Relaxed structures from a DFT study of Ti at the coincidence interface of Cu(111) with Si-terminated 3C-SiC(111)

They can include metastable forms and reference structures, such as a clean host or a free molecule. Learned potentials proposed many of the starting structures, and made any amorphous part.

A periodic cell (Cu107Ti), relaxed in r2SCAN:
108
Lattice="10.727 0 0 0 10.727 0 0 0 10.727" pbc="T T T"
Cu 3.579 0 0.001
Ti 7.151 0 0
Cu 10.722 -0.001 -0.001
Cu 1.787 1.787 0
Cu 5.332 1.818 0.001
Cu 8.969 1.818 0.001
Cu 0.013 3.591 0
Cu 3.56 3.59 0.001
Cu 7.151 3.569 0.001
Cu 1.787 5.363 0
Cu 5.365 5.363 0.001
Cu 0.014 7.136 -0.001
Cu 3.561 7.136 0
Cu 7.151 7.157 -0.001
Cu 1.788 8.94 0
Cu 5.332 8.909 -0.001
Cu 1.786 -0.001 1.788
Cu 5.334 -0.001 1.817
Cu 8.969 0 1.817
Cu 0.007 1.795 1.794
Cu 3.566 1.792 1.795
Cu 7.151 1.816 1.819
Cu 1.788 3.579 1.791
Cu 5.357 3.583 1.796
Cu 8.943 3.586 1.793
Cu 0.001 5.364 1.791
Cu 3.572 5.364 1.791
Cu 7.15 5.363 1.785
Cu 1.786 7.149 1.79
Cu 5.358 7.144 1.795
Cu 8.943 7.142 1.794
Cu 0.007 8.933 1.794
Cu 3.567 8.932 1.794
Cu 7.151 8.909 1.818
Cu 0.015 -0.001 3.591
Cu 3.559 -0.001 3.591
Cu 7.151 -0.001 3.571
Cu 1.786 1.791 3.579
Cu 5.357 1.793 3.585
Cu 8.944 1.794 3.583
Cu 0.001 3.58 3.578
Cu 3.571 3.579 3.578
Cu 7.151 3.591 3.59
Cu 1.787 5.364 3.578
Cu 5.361 5.363 3.578
Cu 8.942 5.364 3.579
Cu 0.002 7.148 3.579
Cu 3.573 7.147 3.579
Cu 7.15 7.136 3.591
Cu 1.788 8.934 3.579
Cu 5.357 8.933 3.585
Cu 8.943 8.933 3.584
Cu 1.787 0 5.364
Cu 5.363 0 5.365
Cu 8.938 -0.001 5.362
Cu 0.001 1.791 5.362
Cu 3.572 1.792 5.364
Cu 7.151 1.788 5.363
Cu 1.786 3.579 5.363
Cu 5.361 3.578 5.364
Cu 8.942 3.579 5.364
Cu 0.002 5.365 5.364
Cu 3.573 5.362 5.364
Cu 7.151 5.363 5.364
Cu 1.789 7.147 5.364
Cu 5.359 7.147 5.363
Cu 8.941 7.149 5.364
Cu 0.002 8.934 5.363
Cu 3.574 8.936 5.365
Cu 7.151 8.939 5.364
Cu 0.015 0 7.136
Cu 3.56 0 7.136
Cu 1.786 1.792 7.148
Cu 5.359 1.793 7.144
Cu 8.944 1.794 7.143
Cu 0.001 3.579 7.148
Cu 3.573 3.578 7.149
Cu 7.152 3.59 7.136
Cu 1.788 5.362 7.149
Cu 5.36 5.363 7.148
Cu 8.941 5.364 7.149
Cu 0.003 7.148 7.149
Cu 3.573 7.147 7.149
Cu 7.15 7.135 7.137
Cu 1.788 8.936 7.148
Cu 5.358 8.932 7.144
Cu 8.944 8.933 7.142
Cu 7.151 0 7.156
Cu 1.789 0 8.94
Cu 5.332 0 8.91
Cu 8.968 0 8.91
Cu 0.008 1.794 8.934
Cu 3.568 1.794 8.933
Cu 7.151 1.817 8.909
Cu 1.788 3.578 8.937
Cu 5.358 3.585 8.933
Cu 8.944 3.583 8.932
Cu 0.003 5.362 8.936
Cu 3.573 5.363 8.936
Cu 7.152 5.363 8.942
Cu 1.787 7.147 8.936
Cu 5.359 7.141 8.934
Cu 8.945 7.144 8.932
Cu 0.008 8.934 8.932
Cu 3.567 8.932 8.933
Cu 7.151 8.91 8.909
Cu 8.936 5.364 10.726
Cu 8.97 8.909 10.726

A periodic cell (Cu108Ti), relaxed in r2SCAN:
109
Lattice="10.727 0 0 0 10.727 0 0 0 10.727" pbc="T T T"
Cu 5.37 1.78 0.009
Cu 10.718 7.159 0.009
Cu 1.809 8.915 0
Cu 8.92 8.953 0.033
Cu 7.164 10.714 0.033
Cu 9.304 0.373 1.42
Cu 6.768 8.57 1.41
Cu 3.548 1.79 1.766
Cu 7.163 1.758 1.805
Cu 0.152 1.937 1.813
Cu 1.823 3.611 1.781
Cu 5.358 3.597 1.766
Cu 8.937 3.565 1.79
Cu 0.002 5.338 1.764
Cu 3.537 5.323 1.781
Cu 7.151 5.368 1.791
Cu 5.212 6.992 1.812
Cu 1.812 7.147 1.765
Cu 8.921 7.182 1.803
Cu 3.585 8.938 1.79
Cu 10.693 8.95 1.806
Cu 1.778 10.724 1.791
Cu 5.392 10.716 1.805
Ti 8.047 9.814 2.7
Cu 1.808 1.79 3.601
Cu 8.924 1.754 3.565
Cu 5.204 1.943 3.556
Cu 0 3.599 3.601
Cu 3.536 3.612 3.589
Cu 7.15 3.564 3.578
Cu 1.827 5.322 3.587
Cu 5.359 5.338 3.602
Cu 8.937 5.372 3.576
Cu 0.159 6.988 3.553
Cu 3.552 7.147 3.6
Cu 7.164 7.183 3.562
Cu 1.778 8.937 3.578
Cu 5.393 8.954 3.563
Cu 3.581 10.726 3.579
Cu 10.694 10.709 3.564
Cu 6.774 0.381 3.95
Cu 9.327 8.552 3.963
Cu 7.167 8.952 5.333
Cu 8.925 10.71 5.335
Cu 1.81 0.024 5.37
Cu 3.556 1.811 5.392
Cu 10.717 1.78 5.359
Cu 1.784 3.572 5.382
Cu 5.338 3.592 5.391
Cu 8.961 3.599 5.368
Cu 0.022 5.343 5.391
Cu 7.124 5.338 5.368
Cu 3.577 5.364 5.381
Cu 1.805 7.125 5.39
Cu 5.37 7.159 5.359
Cu 3.55 8.915 5.369
Cu 7.174 1.941 5.524
Cu 8.911 6.99 5.525
Cu 0.16 8.964 5.527
Cu 5.208 10.703 5.519
Cu 8.937 8.937 7.145
Cu 7.151 10.725 7.145
Cu 0.002 0.024 7.179
Cu 3.537 0.008 7.192
Cu 1.784 1.801 7.153
Cu 5.338 1.811 7.173
Cu 8.961 1.79 7.177
Cu 0.014 3.572 7.152
Cu 3.564 3.584 7.162
Cu 7.141 3.612 7.193
Cu 8.945 5.322 7.195
Cu 1.795 5.355 7.163
Cu 5.348 5.365 7.152
Cu 0.022 7.125 7.173
Cu 3.577 7.135 7.152
Cu 7.125 7.147 7.179
Cu 1.826 8.927 7.195
Cu 5.36 8.915 7.178
Cu 1.822 0.007 8.907
Cu 5.36 0.023 8.917
Cu 0.023 1.811 8.925
Cu 3.575 1.801 8.943
Cu 7.126 1.788 8.916
Cu 1.795 3.584 8.932
Cu 5.346 3.572 8.943
Cu 8.947 3.611 8.906
Cu 7.14 5.324 8.906
Cu 0.012 5.364 8.944
Cu 3.565 5.353 8.933
Cu 1.784 7.134 8.944
Cu 5.338 7.126 8.924
Cu 8.959 7.147 8.919
Cu -0.001 8.915 8.918
Cu 3.536 8.93 8.904
Cu 8.937 10.725 8.948
Cu 7.15 8.938 8.951
Cu 8.915 1.938 10.575
Cu 7.17 6.994 10.578
Cu 5.205 8.962 10.569
Cu 0.146 10.704 10.578
Cu 3.551 0.023 10.726
Cu 1.803 1.811 10.705
Cu 0.021 3.591 10.705
Cu 3.575 3.572 10.714
Cu 7.127 3.596 10.726
Cu 5.337 5.341 10.705
Cu 8.961 5.338 10.725
Cu 1.784 5.363 10.715
Cu 3.557 7.126 10.705

A periodic cell (C36Cu90Si36Ti), relaxed in r2SCAN with the first 31 atoms held:
163
Lattice="8.8487 2.1895 0 -6.3205 6.5684 0 0 0 24.6907" pbc="T T T"
Si -6.311 6.565 21.035
Si -2.102 2.193 21.056
Si 0.854 2.906 21.062
Si 3.801 3.646 21.059
Si -4.214 4.379 21.062
Si -1.255 5.106 21.078
Si 1.691 5.828 21.056
Si -3.354 7.295 21.056
Si -0.404 8.031 21.062
C 4.23 1.941 21.624
C 2.111 4.128 21.624
C 5.064 4.869 21.624
C 1.278 1.195 21.674
C 7.186 2.686 21.674
C -0.829 3.401 21.689
C -2.945 5.589 21.689
C 0.008 6.327 21.689
C 2.941 7.057 21.674
Cu 1.317 2.078 23.549
Cu -1.25 2.238 23.498
Cu 6.401 2.279 23.549
Cu -0.014 4.308 23.487
Cu -2.566 4.429 23.487
Cu -3.741 6.535 23.498
Cu 1.226 6.544 23.498
Cu -6.311 6.565 23.499
Cu -1.185 6.579 23.487
Cu 3.686 6.581 23.549
Cu 3.895 2.175 23.578
Cu 2.481 4.3 23.578
Cu 5.029 4.463 23.578
Cu 0.026 1.431 0.904
Cu 2.589 1.439 0.908
Cu 5.132 1.438 0.901
Cu -1.245 3.631 0.878
Cu 1.289 3.6 0.903
Cu 3.833 3.627 0.92
Cu 6.355 3.642 0.908
Cu -5.009 5.834 0.899
Cu -2.472 5.836 0.875
Cu 0.051 5.794 0.878
Cu 2.562 5.798 0.91
Cu 5.085 5.845 0.908
Cu 1.32 7.995 0.898
Cu -1.187 5.069 2.949
Cu 1.346 0.691 2.967
Cu -2.455 2.883 2.963
Cu 0.069 2.876 2.96
Cu 2.605 2.875 2.976
Cu 5.139 2.88 2.974
Cu 7.662 2.877 2.969
Cu -3.711 5.081 2.961
Cu 1.341 5.059 2.966
Cu 3.869 5.073 2.977
Cu -2.437 7.259 2.958
Cu 0.091 7.252 2.959
Cu 2.611 7.258 2.963
Cu -1.151 2.134 5.027
Cu 1.375 2.125 5.028
Cu 3.911 2.13 5.024
Cu 6.436 2.13 5.028
Cu -2.414 4.32 5.023
Cu 0.11 4.316 5.026
Cu 2.64 4.311 5.03
Cu 5.166 4.323 5.031
Cu -6.205 6.509 5.023
Cu -3.666 6.516 5.022
Cu -1.14 6.51 5.024
Cu 1.385 6.501 5.023
Cu 3.909 6.515 5.025
Cu 0.147 1.379 7.084
Cu 2.692 1.385 7.092
Cu 5.209 1.388 7.098
Cu -1.12 3.571 7.097
Cu 1.412 3.555 7.093
Cu 3.94 3.563 7.103
Cu 6.462 3.579 7.083
Cu 2.681 5.747 7.082
Cu -4.898 5.769 7.071
Cu -2.365 5.764 7.083
Cu 0.156 5.754 7.093
Cu 5.198 5.764 7.097
Cu 1.414 7.944 7.071
Cu 1.456 0.648 9.132
Cu 7.754 2.821 9.115
Cu -3.599 5.032 9.132
Cu 1.452 4.983 9.144
Cu 0.192 7.192 9.146
Cu 2.724 7.198 9.103
Cu -2.366 2.839 9.162
Cu 0.163 2.808 9.155
Cu 2.722 2.81 9.2
Cu 5.242 2.832 9.19
Cu -1.068 5.002 9.164
Cu 3.973 4.999 9.168
Cu -2.32 7.203 9.176
Cu -6.126 6.466 11.132
Cu 6.574 2.022 11.22
Cu -1.125 2.063 11.215
Cu 1.531 6.415 11.163
Cu -3.611 6.477 11.207
Cu 4.044 6.485 11.177
Cu 1.409 2.098 11.252
Cu 0.233 4.22 11.269
Cu -2.3 4.317 11.261
Cu 2.762 4.285 11.3
Cu 5.301 4.312 11.323
Cu -1.001 6.374 11.262
Ti 4.054 2.036 11.479
Si -1.285 5.121 13.438
Si -0.418 8.018 13.443
Si 8.813 2.201 13.452
Si 0.833 2.944 13.454
Si 3.766 3.738 13.479
Si -4.214 4.404 13.458
Si 6.725 4.385 13.451
Si 1.674 5.852 13.452
Si -3.45 7.273 13.458
C 4.174 1.968 13.984
C 1.22 1.23 14.125
C 7.136 2.683 14.12
C -0.859 3.418 14.111
C 2.081 4.164 14.143
C 5.054 4.898 14.136
C -2.96 5.607 14.134
C -0.016 6.329 14.115
C 2.938 7.07 14.112
Si 1.241 1.224 16.008
Si 4.194 1.958 15.967
Si 7.151 2.681 16.005
Si -0.854 3.415 16.011
Si 2.093 4.155 16.023
Si 5.049 4.884 16.021
Si -2.961 5.603 16.015
Si -0.008 6.332 16.006
Si 2.941 7.065 16.005
C -0.438 1.711 16.636
C 2.519 2.439 16.615
C 5.46 3.166 16.613
C -2.535 3.905 16.648
C 0.407 4.631 16.645
C 3.363 5.365 16.643
C -4.646 6.093 16.634
C -1.696 6.831 16.615
C 1.255 7.548 16.631
Si -0.426 1.707 18.525
Si 2.53 2.433 18.524
Si 5.471 3.164 18.524
Si -2.531 3.9 18.541
Si 0.417 4.624 18.539
Si 3.367 5.358 18.535
Si -4.638 6.086 18.524
Si -1.686 6.823 18.528
Si 1.262 7.544 18.523
C -0.002 0.002 19.144
C -2.107 2.192 19.149
C 3.79 3.652 19.143
C -3.372 7.296 19.149
C 5.905 1.465 19.151
C 0.841 2.914 19.151
C -4.219 4.388 19.158
C -1.266 5.117 19.167
C 1.68 5.845 19.154

A periodic cell (C36Cu90Si36Ti), relaxed in r2SCAN with the first 31 atoms held:
163
Lattice="8.8487 2.1895 0 -6.3205 6.5684 0 0 0 24.6907" pbc="T T T"
Si -6.311 6.565 21.035
Si -2.102 2.193 21.056
Si 0.854 2.906 21.062
Si 3.801 3.646 21.059
Si -4.214 4.379 21.062
Si -1.255 5.106 21.078
Si 1.691 5.828 21.056
Si -3.354 7.295 21.056
Si -0.404 8.031 21.062
C 4.23 1.941 21.624
C 2.111 4.128 21.624
C 5.064 4.869 21.624
C 1.278 1.195 21.674
C 7.186 2.686 21.674
C -0.829 3.401 21.689
C -2.945 5.589 21.689
C 0.008 6.327 21.689
C 2.941 7.057 21.674
Cu 1.317 2.078 23.549
Cu -1.25 2.238 23.498
Cu 6.401 2.279 23.549
Cu -0.014 4.308 23.487
Cu -2.566 4.429 23.487
Cu -3.741 6.535 23.498
Cu 1.226 6.544 23.498
Cu -6.311 6.565 23.499
Cu -1.185 6.579 23.487
Cu 3.686 6.581 23.549
Cu 3.895 2.175 23.578
Cu 2.481 4.3 23.578
Cu 5.029 4.463 23.578
Cu -0.002 1.378 0.902
Cu 2.562 1.384 0.908
Cu 5.103 1.387 0.9
Cu 1.263 3.544 0.9
Cu -1.272 3.579 0.879
Cu 3.807 3.574 0.917
Cu 6.324 3.59 0.915
Cu 0.025 5.741 0.872
Cu 2.538 5.747 0.913
Cu -5.037 5.78 0.905
Cu -2.499 5.781 0.881
Cu 5.059 5.793 0.911
Cu 1.293 7.942 0.898
Cu 1.293 0.588 2.97
Cu -2.507 2.784 2.97
Cu 0.014 2.768 2.962
Cu 2.551 2.772 2.975
Cu 5.082 2.775 2.979
Cu 7.609 2.772 2.968
Cu -3.766 4.979 2.969
Cu -1.237 4.965 2.953
Cu 1.284 4.954 2.959
Cu 3.817 4.966 2.973
Cu 0.033 7.147 2.953
Cu -2.491 7.156 2.963
Cu 2.555 7.155 2.968
Cu -1.234 1.974 5.034
Cu 1.298 1.973 5.029
Cu 3.827 1.975 5.033
Cu 6.353 1.974 5.024
Cu -2.493 4.173 5.033
Cu 0.031 4.155 5.025
Cu 2.558 4.162 5.025
Cu 5.088 4.171 5.033
Cu 1.298 6.348 5.016
Cu -3.745 6.362 5.035
Cu -1.22 6.352 5.027
Cu 3.827 6.353 5.022
Cu 2.567 8.546 5.025
Cu 0.047 1.175 7.091
Cu 2.577 1.183 7.112
Cu 1.305 3.347 7.098
Cu -1.225 3.36 7.104
Cu 3.826 3.369 7.096
Cu 6.354 3.371 7.09
Cu 0.047 5.538 7.083
Cu 2.566 5.546 7.078
Cu -5.002 5.558 7.066
Cu -2.47 5.565 7.113
Cu 5.093 5.564 7.096
Cu -1.219 7.749 7.094
Cu 1.309 7.744 7.06
Cu 1.33 0.364 9.15
Cu 7.62 2.572 9.118
Cu 1.32 4.72 9.149
Cu 0.068 6.929 9.115
Cu 2.587 6.947 9.096
Cu 0.051 2.54 9.195
Cu 2.574 2.559 9.223
Cu 5.094 2.585 9.151
Cu -1.197 4.74 9.176
Cu -3.719 4.771 9.15
Cu 3.83 4.77 9.158
Cu 6.344 4.769 9.162
Cu -2.458 6.966 9.193
Cu 1.368 6.119 11.148
Cu 2.509 8.316 11.136
Cu 6.337 1.739 11.154
Cu -1.314 1.772 11.212
Cu -1.152 6.116 11.23
Cu 3.895 6.223 11.197
Cu -2.436 3.948 11.299
Cu 0.083 3.933 11.282
Cu 2.618 3.989 11.323
Cu 5.065 3.979 11.269
Cu -3.667 6.103 11.267
Cu 3.886 1.769 11.357
Ti 1.287 1.629 11.464
Si -0.024 0.072 13.424
Si -2.098 2.263 13.444
Si -4.199 4.444 13.438
Si -1.267 5.176 13.449
Si 2.979 0.787 13.46
Si 5.9 1.513 13.453
Si 0.816 3.111 13.498
Si 3.795 3.7 13.47
Si 1.711 5.928 13.456
C 1.26 1.334 13.986
C 4.226 2.003 14.133
C 7.159 2.741 14.107
C 2.128 4.239 14.15
C 5.062 4.926 14.112
C -2.948 5.661 14.122
C 0.01 6.384 14.115
C 2.969 7.144 14.106
C -0.869 3.493 14.156
Si 1.267 1.286 15.962
Si 4.225 1.99 16.02
Si 7.164 2.723 15.997
Si -0.849 3.468 16.028
Si 2.12 4.202 16.029
Si 5.062 4.914 16.013
Si -2.943 5.648 16.012
Si 0.009 6.371 16.009
Si 2.958 7.113 15.997
C -0.414 1.751 16.609
C 2.531 2.48 16.618
C 5.486 3.208 16.638
C -2.532 3.945 16.65
C 3.383 5.413 16.643
C -4.633 6.151 16.605
C -1.676 6.854 16.644
C 1.272 7.589 16.627
C 0.427 4.67 16.651
Si -0.411 1.729 18.515
Si 2.534 2.456 18.526
Si 5.486 3.19 18.532
Si -2.526 3.923 18.542
Si 0.428 4.647 18.542
Si 3.378 5.384 18.535
Si -4.629 6.118 18.514
Si -1.673 6.837 18.539
Si 1.271 7.568 18.52
C 0.007 0.024 19.139
C 2.957 0.748 19.149
C -2.092 2.215 19.148
C 3.798 3.673 19.141
C 5.914 1.484 19.155
C 0.848 2.934 19.152
C -4.213 4.416 19.154
C -1.257 5.131 19.173
C 1.689 5.867 19.155

A periodic cell (C36Cu90Si36Ti), relaxed in r2SCAN with the first 31 atoms held:
163
Lattice="8.8487 2.1895 0 -6.3205 6.5684 0 0 0 24.6907" pbc="T T T"
Si -6.311 6.565 21.035
Si -2.102 2.193 21.056
Si 0.854 2.906 21.062
Si 3.801 3.646 21.059
Si -4.214 4.379 21.062
Si -1.255 5.106 21.078
Si 1.691 5.828 21.056
Si -3.354 7.295 21.056
Si -0.404 8.031 21.062
C 4.23 1.941 21.624
C 2.111 4.128 21.624
C 5.064 4.869 21.624
C 1.278 1.195 21.674
C 7.186 2.686 21.674
C -0.829 3.401 21.689
C -2.945 5.589 21.689
C 0.008 6.327 21.689
C 2.941 7.057 21.674
Cu 1.317 2.078 23.549
Cu -1.25 2.238 23.498
Cu 6.401 2.279 23.549
Cu -0.014 4.308 23.487
Cu -2.566 4.429 23.487
Cu -3.741 6.535 23.498
Cu 1.226 6.544 23.498
Cu -6.311 6.565 23.499
Cu -1.185 6.579 23.487
Cu 3.686 6.581 23.549
Cu 3.895 2.175 23.578
Cu 2.481 4.3 23.578
Cu 5.029 4.463 23.578
Cu -0.077 1.385 0.895
Cu 2.488 1.388 0.913
Cu 5.029 1.387 0.904
Cu -1.345 3.584 0.878
Cu 1.192 3.553 0.898
Cu 3.734 3.584 0.92
Cu 6.249 3.597 0.913
Cu -0.047 5.747 0.872
Cu -5.11 5.787 0.909
Cu -2.571 5.787 0.882
Cu 2.464 5.755 0.905
Cu 4.981 5.8 0.91
Cu 1.216 7.948 0.902
Cu 1.143 0.604 2.971
Cu -2.652 2.796 2.969
Cu -0.125 2.782 2.957
Cu 2.41 2.785 2.977
Cu 4.941 2.788 2.971
Cu 7.465 2.786 2.965
Cu -3.907 4.993 2.972
Cu -1.381 4.975 2.951
Cu 1.144 4.968 2.958
Cu 3.671 4.985 2.978
Cu -2.637 7.167 2.969
Cu -0.112 7.155 2.954
Cu 2.411 7.165 2.962
Cu -1.445 1.996 5.022
Cu 1.09 1.997 5.036
Cu 3.622 1.998 5.033
Cu 6.143 1.989 5.014
Cu -2.705 4.188 5.035
Cu -0.176 4.174 5.022
Cu 2.348 4.185 5.03
Cu 4.87 4.19 5.026
Cu -3.967 6.387 5.034
Cu -1.437 6.365 5.027
Cu 1.085 6.364 5.019
Cu 3.613 6.384 5.029
Cu 2.351 8.558 5.021
Cu -0.234 1.199 7.068
Cu 2.307 1.216 7.115
Cu 4.828 1.194 7.084
Cu -1.499 3.386 7.097
Cu 1.032 3.387 7.111
Cu 3.551 3.4 7.101
Cu 6.077 3.394 7.06
Cu -5.292 5.594 7.09
Cu -2.764 5.585 7.102
Cu -0.236 5.555 7.087
Cu 2.284 5.581 7.091
Cu 4.808 5.592 7.093
Cu 1.025 7.759 7.065
Cu 0.996 0.435 9.14
Cu 4.768 2.594 9.126
Cu 7.283 2.588 9.088
Cu 6 4.793 9.127
Cu -0.281 6.933 9.126
Cu 2.235 6.993 9.135
Cu -0.294 2.573 9.164
Cu 2.244 2.621 9.211
Cu -4.101 4.816 9.16
Cu -1.57 4.762 9.184
Cu 0.957 4.757 9.209
Cu 3.48 4.814 9.165
Cu -2.794 6.983 9.18
Cu 5.974 1.737 11.132
Cu 7.126 3.944 11.147
Cu 2.211 8.463 11.146
Cu -3.01 3.984 11.231
Cu 4.643 3.954 11.198
Cu -1.601 6.153 11.249
Cu 0.964 6.202 11.228
Cu 0.948 1.791 11.294
Cu 3.462 1.786 11.283
Cu -4.108 6.204 11.276
Cu 3.414 6.241 11.27
Ti -0.464 3.88 11.449
Cu 2.193 4.01 11.411
Si 0.057 0.05 13.441
Si -2.046 2.263 13.418
Si -4.154 4.431 13.434
Si 2.992 0.772 13.455
Si 5.965 1.526 13.452
Si 0.963 2.955 13.491
Si 3.864 3.691 13.459
Si -1.235 5.272 13.489
Si 1.735 5.874 13.466
C -0.762 3.509 14
C 1.318 1.254 14.132
C 4.269 1.987 14.116
C 7.227 2.752 14.099
C 2.191 4.185 14.145
C 5.125 4.921 14.103
C -2.92 5.655 14.146
C 3.003 7.099 14.103
C 0.068 6.409 14.153
Si 1.309 1.254 16.017
Si 4.258 1.981 16.013
Si 7.208 2.725 15.993
Si -0.787 3.467 15.972
Si 2.166 4.172 16.029
Si 5.106 4.903 16
Si -2.913 5.642 16.023
Si 0.052 6.381 16.027
Si 2.995 7.092 16.004
C -0.381 1.759 16.608
C 2.572 2.464 16.644
C 5.522 3.199 16.63
C -2.475 3.931 16.617
C 0.47 4.664 16.629
C 3.422 5.392 16.639
C -4.599 6.119 16.641
C -1.642 6.848 16.648
C 1.315 7.593 16.637
Si -0.394 1.733 18.515
Si 2.56 2.45 18.536
Si 5.508 3.184 18.528
Si -2.495 3.914 18.529
Si 0.45 4.64 18.534
Si 3.402 5.373 18.533
Si -4.608 6.102 18.529
Si -1.653 6.833 18.541
Si 1.295 7.568 18.525
C 0.026 0.026 19.142
C -2.075 2.21 19.148
C 3.82 3.667 19.146
C 1.709 5.862 19.148
C 2.975 0.741 19.156
C 5.933 1.48 19.156
C 0.868 2.932 19.153
C -4.186 4.402 19.152
C -1.236 5.126 19.167

A periodic cell (C36Cu90Si36Ti), relaxed in r2SCAN with the first 31 atoms held:
163
Lattice="8.8487 2.1895 0 -6.3205 6.5684 0 0 0 24.6907" pbc="T T T"
Si -6.311 6.565 21.035
Si -2.102 2.193 21.056
Si 0.854 2.906 21.062
Si 3.801 3.646 21.059
Si -4.214 4.379 21.062
Si -1.255 5.106 21.078
Si 1.691 5.828 21.056
Si -3.354 7.295 21.056
Si -0.404 8.031 21.062
C 4.23 1.941 21.624
C 2.111 4.128 21.624
C 5.064 4.869 21.624
C 1.278 1.195 21.674
C 7.186 2.686 21.674
C -0.829 3.401 21.689
C -2.945 5.589 21.689
C 0.008 6.327 21.689
C 2.941 7.057 21.674
Cu 1.317 2.078 23.549
Cu -1.25 2.238 23.498
Cu 6.401 2.279 23.549
Cu -0.014 4.308 23.487
Cu -2.566 4.429 23.487
Cu -3.741 6.535 23.498
Cu 1.226 6.544 23.498
Cu -6.311 6.565 23.499
Cu -1.185 6.579 23.487
Cu 3.686 6.581 23.549
Cu 3.895 2.175 23.578
Cu 2.481 4.3 23.578
Cu 5.029 4.463 23.578
Cu -0.119 1.429 0.898
Cu 2.45 1.435 0.915
Cu 4.99 1.43 0.911
Cu -1.384 3.627 0.874
Cu 1.151 3.598 0.893
Cu 3.694 3.624 0.924
Cu 6.208 3.637 0.913
Cu -5.152 5.831 0.904
Cu -2.612 5.829 0.882
Cu -0.088 5.791 0.877
Cu 2.421 5.803 0.906
Cu 4.941 5.845 0.905
Cu 1.176 7.991 0.905
Cu 1.063 0.687 2.966
Cu -2.732 2.883 2.96
Cu -0.206 2.871 2.958
Cu 2.326 2.873 2.973
Cu 4.862 2.872 2.982
Cu 7.383 2.869 2.967
Cu -3.992 5.077 2.967
Cu -1.463 5.06 2.952
Cu 1.064 5.054 2.96
Cu 3.592 5.07 2.977
Cu -0.19 7.239 2.966
Cu -2.717 7.253 2.971
Cu 2.33 7.254 2.972
Cu -1.566 2.124 5.016
Cu 0.967 2.122 5.028
Cu 3.495 2.13 5.026
Cu 6.028 2.111 5.027
Cu 8.549 2.123 5.033
Cu -2.834 4.317 5.028
Cu -0.301 4.308 5.027
Cu 2.232 4.314 5.03
Cu 4.759 4.319 5.026
Cu -4.088 6.509 5.034
Cu -1.558 6.492 5.034
Cu 0.97 6.488 5.03
Cu 3.491 6.511 5.034
Cu -0.398 1.372 7.076
Cu 2.141 1.383 7.099
Cu 4.661 1.368 7.077
Cu -1.669 3.56 7.078
Cu 0.874 3.561 7.092
Cu 3.399 3.572 7.097
Cu 5.927 3.554 7.066
Cu -0.39 5.735 7.108
Cu 2.131 5.749 7.109
Cu -5.458 5.759 7.102
Cu -2.928 5.751 7.108
Cu 4.647 5.761 7.093
Cu 0.871 7.92 7.087
Cu 0.785 0.651 9.143
Cu -0.494 2.809 9.12
Cu 4.576 2.811 9.129
Cu 7.102 2.79 9.114
Cu 5.809 4.992 9.116
Cu -0.508 7.168 9.15
Cu 2.061 2.834 9.169
Cu -4.303 5.018 9.17
Cu -1.764 4.982 9.169
Cu 0.778 4.986 9.216
Cu 3.289 5.018 9.189
Cu -3.02 7.2 9.163
Cu 2.021 7.173 9.201
Cu -1.865 2.042 11.133
Cu 0.697 2.141 11.198
Cu 5.736 2.079 11.166
Cu 8.314 2.11 11.189
Cu -3.183 4.195 11.21
Cu 4.445 4.207 11.222
Cu 3.227 2.028 11.272
Cu -0.648 4.205 11.261
Cu -1.971 6.402 11.251
Cu 3.201 6.443 11.347
Cu -4.415 6.466 11.267
Cu 1.959 4.236 11.406
Ti 0.528 6.457 11.454
Si 6.004 1.522 13.45
Si -4.093 4.372 13.449
Si -1.159 5.127 13.43
Si -3.28 7.296 13.429
Si -2.008 2.207 13.452
Si 0.929 2.929 13.46
Si 3.89 3.618 13.466
Si 1.898 5.802 13.516
Si -6.225 6.553 13.455
C 0.153 6.344 13.998
C 1.354 1.217 14.105
C 4.31 1.928 14.123
C 7.269 2.701 14.129
C -0.75 3.429 14.116
C 5.149 4.856 14.118
C -2.838 5.603 14.106
C 2.219 4.102 14.154
C 3.091 7.062 14.152
Si 1.338 1.218 16.005
Si 4.29 1.943 16.012
Si 7.243 2.69 16.009
Si -0.772 3.415 16.007
Si 2.19 4.124 16.035
Si 5.129 4.862 16.013
Si -2.867 5.596 16.002
Si 0.099 6.334 15.972
Si 3.046 7.055 16.027
C -0.347 1.713 16.634
C 2.602 2.422 16.646
C 5.551 3.16 16.638
C -2.459 3.895 16.637
C 0.494 4.633 16.622
C 3.444 5.35 16.649
C -4.551 6.089 16.637
C -1.593 6.806 16.615
C 1.345 7.546 16.616
Si -0.374 1.707 18.524
Si 2.577 2.426 18.537
Si 5.525 3.163 18.532
Si -2.485 3.894 18.535
Si 0.466 4.625 18.532
Si 3.417 5.349 18.539
Si -4.583 6.083 18.526
Si -1.627 6.808 18.528
Si 1.31 7.54 18.519
C 3.835 3.646 19.149
C -6.277 6.568 19.139
C -2.06 2.191 19.152
C 0.884 2.916 19.152
C -4.176 4.384 19.157
C -1.221 5.107 19.166
C 1.723 5.842 19.151
C -3.322 7.289 19.151
C -0.37 8.028 19.152
